Relaxed structures from a DFT study of CH3N(C)CH2CH2N(CH2)CH3 adsorbed on Al/Co-terminated CoAl(110)

They can include metastable forms and reference structures, such as a clean host or a free molecule. Learned potentials proposed many of the starting structures, and made any amorphous part.

A slab (Al32C6Co32H12N2), relaxed in rev-vdW-DF2 with the first 32 atoms held:
84
Lattice="9.8332 0 0 -3.2777 9.2708 0 0 0 22.5" pbc="T T F"
Al 0 0 6
Co 2.458 0 6
Al 4.917 0 6
Co 7.375 0 6
Co -0.819 2.318 6
Al 1.639 2.318 6
Co 4.097 2.318 6
Al 6.555 2.318 6
Al -1.639 4.635 6
Co 0.819 4.635 6
Al 3.278 4.635 6
Co 5.736 4.635 6
Co -2.458 6.953 6
Al 0 6.953 6
Co 2.458 6.953 6
Al 4.917 6.953 6
Co 0.819 1.159 8.007
Al 3.278 1.159 8.007
Co 5.736 1.159 8.007
Al 8.194 1.159 8.007
Al 0 3.477 8.007
Co 2.458 3.477 8.007
Al 4.917 3.477 8.007
Co 7.375 3.477 8.007
Co -0.819 5.794 8.007
Al 1.639 5.794 8.007
Co 4.097 5.794 8.007
Al 6.555 5.794 8.007
Al -1.639 8.112 8.007
Co 0.819 8.112 8.007
Al 3.278 8.112 8.007
Co 5.736 8.112 8.007
Al 0 0.003 9.992
Co -0.821 2.321 9.995
Al 1.621 2.315 10.017
Co 4.098 2.318 10.006
Al 6.559 2.308 10.045
Al -1.64 4.638 10.001
Co 0.825 4.632 10.001
Al 3.276 4.633 9.974
Co 5.728 4.637 10.004
Co -2.453 6.954 10.001
Al -0.002 6.966 10.043
Co 2.476 6.964 10.02
Al 4.933 6.956 10.028
Co -0.816 9.264 9.996
Al 1.637 9.268 10.015
Co 4.079 9.255 10.034
Co 0.775 1.125 11.944
Co 7.418 3.528 11.948
Co 5.797 8.152 11.931
Co 5.649 1.084 12.037
Al 3.17 1.238 12.038
Co 2.526 3.588 12.004
Co 4.027 5.671 11.981
Co -0.865 5.753 11.952
Al 1.543 5.872 12.036
Al 8.163 1.185 12.078
Al 5 3.423 12.102
Al 0.039 3.467 12.145
Al 6.513 5.809 12.149
Al -1.586 8.098 12.143
Co 0.905 8.261 12.058
Al 3.403 8 12.28
C 3.222 4.686 13.321
H 5.446 0.948 13.74
C 1.778 9.107 13.704
N 2.923 8.308 14.303
H 1.566 6.732 14.518
H 0.961 9.181 14.45
H 7.444 0.722 14.622
N 3.122 4.793 14.655
H 2.156 2.956 14.873
H 4.447 6.381 14.851
C 2.421 7.151 15.078
C 3.799 9.116 15.173
C 3.493 6.06 15.297
C 2.285 3.886 15.44
H 4.668 8.521 15.486
H 1.286 4.324 15.62
H 2.018 7.527 16.039
H 6.516 0.188 16.063
H 2.766 3.681 16.409
H 3.649 5.868 16.369

A slab (Al32C6Co32H12N2), relaxed in rev-vdW-DF2 with the first 32 atoms held:
84
Lattice="9.8332 0 0 -3.2777 9.2708 0 0 0 22.5" pbc="T T F"
Al 0 0 6
Co 2.458 0 6
Al 4.917 0 6
Co 7.375 0 6
Co -0.819 2.318 6
Al 1.639 2.318 6
Co 4.097 2.318 6
Al 6.555 2.318 6
Al -1.639 4.635 6
Co 0.819 4.635 6
Al 3.278 4.635 6
Co 5.736 4.635 6
Co -2.458 6.953 6
Al 0 6.953 6
Co 2.458 6.953 6
Al 4.917 6.953 6
Co 0.819 1.159 8.007
Al 3.278 1.159 8.007
Co 5.736 1.159 8.007
Al 8.194 1.159 8.007
Al 0 3.477 8.007
Co 2.458 3.477 8.007
Al 4.917 3.477 8.007
Co 7.375 3.477 8.007
Co -0.819 5.794 8.007
Al 1.639 5.794 8.007
Co 4.097 5.794 8.007
Al 6.555 5.794 8.007
Al -1.639 8.112 8.007
Co 0.819 8.112 8.007
Al 3.278 8.112 8.007
Co 5.736 8.112 8.007
Co 7.379 0.016 10.017
Al 1.636 2.33 10.017
Co 4.113 2.306 9.995
Al 6.569 2.329 10.015
Co 9.008 2.307 10.025
Al -1.636 4.639 10.013
Co 0.815 4.647 9.998
Al 3.275 4.624 9.993
Co 5.739 4.629 9.993
Al -0.005 6.95 10.03
Co 2.449 6.949 9.993
Al 4.926 6.946 10.033
Co 7.36 6.968 10.014
Co -0.812 9.266 10.007
Al 1.634 9.261 9.976
Al 6.546 9.269 10.043
Co 0.82 1.165 11.936
Co 2.479 3.516 11.939
Co 7.393 3.481 11.944
Co 4.067 5.712 11.919
Co 5.692 1.059 11.953
Co -0.831 5.792 11.955
Al 3.353 8.032 12.008
Co 0.912 8.214 12.035
Al 3.229 1.224 12.104
Al 4.934 3.43 12.13
Al 0.02 3.493 12.115
Al 1.623 5.814 12.15
Al 6.539 5.776 12.113
Al -1.592 8.112 12.102
Co 5.749 8.108 12.066
Al 8.141 1.171 12.358
C 1.799 9.242 13.306
C 5.147 8.43 13.985
H 0.651 0.78 14.065
H 4.192 7.989 14.32
N 8.399 0.61 14.423
H 5.922 1.956 14.572
H 5.923 7.894 14.564
N 1.986 9.262 14.635
C -0.087 1.02 14.862
H 0.906 7.503 14.916
H -0.058 2.102 15.046
C 6.003 1.095 15.252
C 1.407 8.263 15.528
C 7.476 0.85 15.571
H 0.207 0.468 15.777
H 7.818 1.766 16.078
H 2.192 7.785 16.139
H 5.505 1.352 16.204
H 0.672 8.734 16.205
H 7.602 0.014 16.288

A slab (Al32C6Co32H12N2), relaxed in rev-vdW-DF2 with the first 32 atoms held:
84
Lattice="9.8332 0 0 -3.2777 9.2708 0 0 0 22.5" pbc="T T F"
Al 0 0 6
Co 2.458 0 6
Al 4.917 0 6
Co 7.375 0 6
Co -0.819 2.318 6
Al 1.639 2.318 6
Co 4.097 2.318 6
Al 6.555 2.318 6
Al -1.639 4.635 6
Co 0.819 4.635 6
Al 3.278 4.635 6
Co 5.736 4.635 6
Co -2.458 6.953 6
Al 0 6.953 6
Co 2.458 6.953 6
Al 4.917 6.953 6
Co 0.819 1.159 8.007
Al 3.278 1.159 8.007
Co 5.736 1.159 8.007
Al 8.194 1.159 8.007
Al 0 3.477 8.007
Co 2.458 3.477 8.007
Al 4.917 3.477 8.007
Co 7.375 3.477 8.007
Co -0.819 5.794 8.007
Al 1.639 5.794 8.007
Co 4.097 5.794 8.007
Al 6.555 5.794 8.007
Al -1.639 8.112 8.007
Co 0.819 8.112 8.007
Al 3.278 8.112 8.007
Co 5.736 8.112 8.007
Co 7.353 0.015 10.011
Al 9.826 0.006 10.017
Co -0.818 2.324 9.993
Al 1.641 2.313 9.998
Co 4.099 2.294 10.022
Al 6.559 2.32 10.028
Al -1.634 4.633 10.008
Co 0.814 4.637 9.996
Al 3.286 4.632 10.011
Co 5.749 4.638 9.991
Co -2.453 6.945 9.999
Al -0.004 6.942 9.986
Co 2.442 6.957 10.005
Al 4.911 6.955 10.007
Co -0.8 9.268 10.015
Al 4.918 0.009 10.081
Co 0.865 1.186 11.934
Co 2.484 3.415 11.911
Co 7.425 3.502 11.931
Co 4.136 5.797 11.942
Co 5.706 8.089 11.937
Co -0.746 5.85 12.012
Co 0.731 7.949 12.004
Co 5.813 1.202 12.065
Al 8.258 1.155 12.108
Al 0.033 3.493 12.139
Al 4.925 3.487 12.051
Al 1.729 5.707 12.125
Al 6.587 5.801 12.138
Al 3.251 8.092 12.112
Al -1.726 8.163 12.06
Al 3.31 1.094 12.366
C -0.168 7.02 13.336
C 5.337 1.727 13.962
H 5.39 2.779 14.3
N 3.974 1.203 14.376
H 1.58 8.588 14.487
H 6.116 1.213 14.551
H 3.124 3.112 14.665
N -0.406 7.094 14.657
H -1.076 5.119 14.8
H -1.272 8.97 15.054
C 0.898 9.196 15.102
C 3.255 2.175 15.227
C -1.187 6.064 15.343
H 7.573 6.332 15.359
C -0.375 8.394 15.358
H 2.255 1.791 15.474
H 4.683 0.159 16.056
H 3.825 2.369 16.154
H -0.826 5.957 16.378
H -0.479 8.181 16.432

A slab (Al32C6Co32H12N2), relaxed in rev-vdW-DF2 with the first 32 atoms held:
84
Lattice="9.8332 0 0 -3.2777 9.2708 0 0 0 22.5" pbc="T T F"
Al 0 0 6
Co 2.458 0 6
Al 4.917 0 6
Co 7.375 0 6
Co -0.819 2.318 6
Al 1.639 2.318 6
Co 4.097 2.318 6
Al 6.555 2.318 6
Al -1.639 4.635 6
Co 0.819 4.635 6
Al 3.278 4.635 6
Co 5.736 4.635 6
Co -2.458 6.953 6
Al 0 6.953 6
Co 2.458 6.953 6
Al 4.917 6.953 6
Co 0.819 1.159 8.007
Al 3.278 1.159 8.007
Co 5.736 1.159 8.007
Al 8.194 1.159 8.007
Al 0 3.477 8.007
Co 2.458 3.477 8.007
Al 4.917 3.477 8.007
Co 7.375 3.477 8.007
Co -0.819 5.794 8.007
Al 1.639 5.794 8.007
Co 4.097 5.794 8.007
Al 6.555 5.794 8.007
Al -1.639 8.112 8.007
Co 0.819 8.112 8.007
Al 3.278 8.112 8.007
Co 5.736 8.112 8.007
Co 2.455 0.005 10
Al 4.93 0.006 10.01
Co 7.388 0.001 9.993
Al 1.636 2.313 9.984
Co 4.078 2.332 10.005
Al 6.546 2.314 9.994
Co 9.015 2.309 9.991
Co 0.83 4.64 10.02
Al 3.279 4.642 10.034
Co 5.727 4.635 9.997
Al 8.182 4.641 10.035
Co -2.438 6.942 10.014
Al 0 6.943 10.042
Co 2.453 6.945 10.019
Al 4.923 6.957 10.007
Al -3.276 9.263 10.024
Co 5.765 1.193 11.938
Co 7.305 3.42 11.924
Co 4.121 5.825 11.938
Co 0.831 8.132 11.922
Co 5.745 8.099 11.948
Co 0.889 1.261 12.013
Co 2.36 3.371 12.004
Al -0.106 3.52 12.015
Al 3.354 1.128 12.117
Al 8.22 1.149 12.137
Al 4.859 3.48 12.148
Co -0.829 5.802 12.067
Al 6.554 5.772 12.124
Al 3.296 8.146 12.102
Al -1.641 8.15 12.1
Al 1.67 5.769 12.24
C 1.485 2.446 13.345
C -0.205 5.319 13.969
H 0.686 7.777 14.199
H -0.357 4.292 14.334
N 1.226 5.731 14.265
H 3.012 4.621 14.471
H 0.472 0.5 14.621
H -0.895 5.937 14.568
N 1.253 2.443 14.667
C 1.242 7.081 14.859
H 2.277 7.443 14.941
C 2.114 4.826 15.079
C 0.564 1.333 15.327
H -0.447 1.645 15.648
C 1.548 3.531 15.616
H 0.765 7.07 15.857
H 2.438 5.391 15.968
H 1.136 1.018 16.217
H 0.621 3.723 16.188
H 2.286 3.149 16.348

A slab (Al32C6Co32H12N2), relaxed in rev-vdW-DF2 with the first 32 atoms held:
84
Lattice="9.8332 0 0 -3.2777 9.2708 0 0 0 22.5" pbc="T T F"
Al 0 0 6
Co 2.458 0 6
Al 4.917 0 6
Co 7.375 0 6
Co -0.819 2.318 6
Al 1.639 2.318 6
Co 4.097 2.318 6
Al 6.555 2.318 6
Al -1.639 4.635 6
Co 0.819 4.635 6
Al 3.278 4.635 6
Co 5.736 4.635 6
Co -2.458 6.953 6
Al 0 6.953 6
Co 2.458 6.953 6
Al 4.917 6.953 6
Co 0.819 1.159 8.007
Al 3.278 1.159 8.007
Co 5.736 1.159 8.007
Al 8.194 1.159 8.007
Al 0 3.477 8.007
Co 2.458 3.477 8.007
Al 4.917 3.477 8.007
Co 7.375 3.477 8.007
Co -0.819 5.794 8.007
Al 1.639 5.794 8.007
Co 4.097 5.794 8.007
Al 6.555 5.794 8.007
Al -1.639 8.112 8.007
Co 0.819 8.112 8.007
Al 3.278 8.112 8.007
Co 5.736 8.112 8.007
Al 4.912 0.002 10.025
Co 7.382 -0.001 9.993
Co -0.803 2.304 9.999
Al 1.647 2.319 10.013
Co 4.098 2.324 9.99
Al 6.554 2.33 10.01
Co 0.821 4.626 9.997
Al 3.278 4.638 10.018
Co 5.73 4.642 9.998
Al 8.188 4.63 9.999
Al 4.914 6.947 10.015
Co -2.457 6.968 10.038
Co 2.445 6.971 10.002
Co -0.831 9.255 10.021
Al 6.557 9.263 9.986
Al 0 6.956 10.057
Co 5.739 1.181 11.923
Co 7.387 3.499 11.936
Co -0.833 5.717 11.928
Co 4.095 5.798 11.946
Co 0.796 1.023 11.99
Al 3.265 1.161 12.042
Co 2.469 3.469 11.954
Co 5.803 8.194 12.002
Al 8.133 1.216 12.099
Al 0.015 3.409 12.128
Al 4.934 3.486 12.146
Al 1.648 5.78 12.075
Al 6.539 5.809 12.13
Co 0.868 8.124 12.066
Al 3.322 8.127 12.09
Al -1.548 8.038 12.41
C 9.748 0.058 13.298
H -0.329 5.938 14.049
C 0.456 8.475 14.017
H 3.767 0.262 14.333
N -0.874 7.938 14.51
N 9.679 0.109 14.643
H 1.265 7.979 14.589
H 1.515 1.339 14.739
C -0.74 6.521 14.898
H 4.478 8.596 14.91
H -1.722 6.101 15.154
H 5.773 7.458 15.334
C 1.015 0.594 15.376
C 5.471 8.52 15.374
C -1.354 8.686 15.709
H -0.045 6.415 15.753
H 0.697 1.083 16.312
H -1.916 7.984 16.344
H -0.48 9.025 16.295
H 5.414 8.854 16.42
